Relaxed structures from a DFT study of the gas-phase oxidative addition Ru(CH3)Cp(CO) + SiH2Cl2 → RuH(SiHCl2)(CH3)Cp(CO)

They can include metastable forms and fragments. Learned potentials proposed many of the starting structures.

A free molecule (7 C, 2 Cl, 10 H, 1 O, 1 Ru and 1 Si atoms, singlet), relaxed in ωB97X-D3(BJ):
22
pbc="F F F"
Ru 0.189 0.073 -0.205
C 1.182 -1.208 -1.598
H 1.282 -2.214 -1.164
H 0.564 -1.272 -2.507
H 2.184 -0.864 -1.889
C -1.868 0.767 0.252
H -2.153 1.816 0.186
C -1.348 0.12 1.412
H -1.189 0.581 2.386
C -1.102 -1.254 1.082
H -0.699 -2.008 1.755
C -1.485 -1.45 -0.272
H -1.397 -2.382 -0.828
C -1.947 -0.206 -0.799
H -2.319 -0.035 -1.809
C 0.788 1.391 -1.366
O 1.137 2.194 -2.104
Cl 0.549 3.072 1.757
Si 1.484 1.269 1.295
H 2.842 1.689 0.895
Cl 1.712 0.337 3.132
H 1.596 -0.414 0.39

The reactants' complex (7 C, 2 Cl, 10 H, 1 O, 1 Ru and 1 Si atoms, singlet), relaxed in ωB97X-D3(BJ):
22
pbc="F F F"
Ru -0.218 -0.238 -0.469
C 1.921 0.087 -0.718
H 2.441 -0.747 -1.209
H 2.015 0.98 -1.355
H 2.442 0.313 0.22
C -0.997 1.782 -0.48
H -0.699 2.538 -1.205
C -0.368 1.535 0.774
H 0.517 2.033 1.166
C -1.087 0.481 1.434
H -0.888 0.107 2.436
C -2.177 0.101 0.585
H -2.878 -0.71 0.783
C -2.132 0.888 -0.588
H -2.829 0.83 -1.424
C 0.078 -0.405 -2.343
O 0.283 -0.503 -3.457
Cl -0.481 -2.606 -0.64
Si 0.975 -1.539 1.16
H 2.098 -2.347 0.66
H 0.07 -2.283 2.059
Cl 1.914 -0.297 2.61
